Relaxed surfaces of TiAlCu2 (Fm-3m)

Miller indices refer to the conventional cell with roughly a = 6.0 Å. A slab's termination, or an adsorbate's site, needn't be the most stable one. Unless it was free, the lattice is the bulk crystal's, which may come from another functional.

A (110) slab (4 Al, 8 Cu and 4 Ti atoms), relaxed in RPBE:
16
Lattice="4.3059 0 0 0 6.0894 0 0 0 21.1588" pbc="T T F"
Cu 2.153 1.488 7.347
Al 0 3.045 7.345
Cu 2.153 4.601 7.347
Ti 0 0 7.386
Al 2.153 0 9.499
Cu 0 1.507 9.519
Ti 2.153 3.045 9.479
Cu 0 4.583 9.519
Cu 2.153 1.538 11.64
Cu 2.153 4.551 11.64
Ti 0 0 11.68
Al 0 3.045 11.659
Al 2.153 0 13.813
Cu 0 1.556 13.812
Ti 2.153 3.045 13.773
Cu 0 4.533 13.812

A (110) slab with H added as an adsorbate (8 Al, 16 Cu, 1 H and 8 Ti atoms), relaxed in RPBE with the first 16 atoms held:
33
Lattice="4.3059 6.0894 0 -4.3059 6.0894 0 0 0 21.1588" pbc="T T F"
Ti 0 0 6.136
Al 0 3.045 6.095
Cu -2.153 4.601 6.097
Cu 2.153 4.601 6.097
Ti 0 6.089 6.136
Cu -2.153 7.578 6.097
Cu 2.153 7.578 6.097
Al 0 9.134 6.095
Ti -2.153 3.045 8.229
Ti 2.153 3.045 8.229
Al -2.153 6.089 8.249
Al 2.153 6.089 8.249
Cu 0 1.507 8.269
Cu 0 4.583 8.269
Cu 0 7.596 8.269
Cu 0 10.672 8.269
Ti 0 0.022 10.442
Al 0 3.045 10.387
Cu -2.178 4.547 10.39
Cu 2.178 4.547 10.39
Ti 0 6.067 10.442
Cu -2.128 7.632 10.39
Cu 2.128 7.632 10.39
Al 0 9.134 10.393
Ti -2.03 3.045 12.522
Ti 2.03 3.045 12.522
Cu 0 7.719 12.535
Cu 0 10.549 12.535
Al -2.153 6.089 12.575
Al 2.153 6.089 12.575
Cu 0 1.33 12.694
Cu 0 4.759 12.694
H 0 3.045 13.381

A (110) slab with H added as an adsorbate (8 Al, 16 Cu, 1 H and 8 Ti atoms), relaxed in RPBE with the first 16 atoms held:
33
Lattice="4.3059 6.0894 0 -4.3059 6.0894 0 0 0 21.1588" pbc="T T F"
Ti 0 0 6.136
Al 0 3.045 6.095
Cu -2.153 4.601 6.097
Cu 2.153 4.601 6.097
Ti 0 6.089 6.136
Cu -2.153 7.578 6.097
Cu 2.153 7.578 6.097
Al 0 9.134 6.095
Ti -2.153 3.045 8.229
Ti 2.153 3.045 8.229
Al -2.153 6.089 8.249
Al 2.153 6.089 8.249
Cu 0 1.507 8.269
Cu 0 4.583 8.269
Cu 0 7.596 8.269
Cu 0 10.672 8.269
Al -0.012 3.04 10.397
Cu -2.155 4.57 10.395
Cu 2.13 4.553 10.368
Ti -0.007 6.093 10.445
Cu -2.164 7.638 10.352
Cu 2.15 7.621 10.404
Al 0.008 9.145 10.432
Ti -0.004 12.168 10.429
Cu 0.015 1.573 12.54
Ti -2.142 3.076 12.525
Cu 0.06 4.527 12.534
Ti -2.126 9.119 12.495
Al -2.137 6.122 12.555
Al 2.19 6.064 12.575
Cu 0.041 7.621 12.579
Cu 0.006 10.629 12.672
H -2.778 4.596 13.582

A (110) slab with H added as an adsorbate (8 Al, 16 Cu, 1 H and 8 Ti atoms), relaxed in RPBE with the first 16 atoms held:
33
Lattice="4.3059 6.0894 0 -4.3059 6.0894 0 0 0 21.1588" pbc="T T F"
Ti 0 0 6.136
Al 0 3.045 6.095
Cu -2.153 4.601 6.097
Cu 2.153 4.601 6.097
Ti 0 6.089 6.136
Cu -2.153 7.578 6.097
Cu 2.153 7.578 6.097
Al 0 9.134 6.095
Ti -2.153 3.045 8.229
Ti 2.153 3.045 8.229
Al -2.153 6.089 8.249
Al 2.153 6.089 8.249
Cu 0 1.507 8.269
Cu 0 4.583 8.269
Cu 0 7.596 8.269
Cu 0 10.672 8.269
Cu -2.153 4.538 10.342
Al 0.009 3.047 10.409
Cu 2.153 4.554 10.4
Ti -4.301 6.092 10.44
Ti -0.005 6.092 10.44
Cu -2.153 7.615 10.397
Cu 2.153 7.629 10.381
Al -0.009 9.136 10.409
Ti -2.153 3.093 12.493
Ti -2.153 9.098 12.537
Cu -0.056 1.575 12.553
Cu 0.018 4.541 12.569
Al -2.153 6.062 12.551
Al 2.153 6.104 12.569
Cu 0.056 7.665 12.553
Cu -0.018 10.63 12.569
H -2.153 7.522 13.625
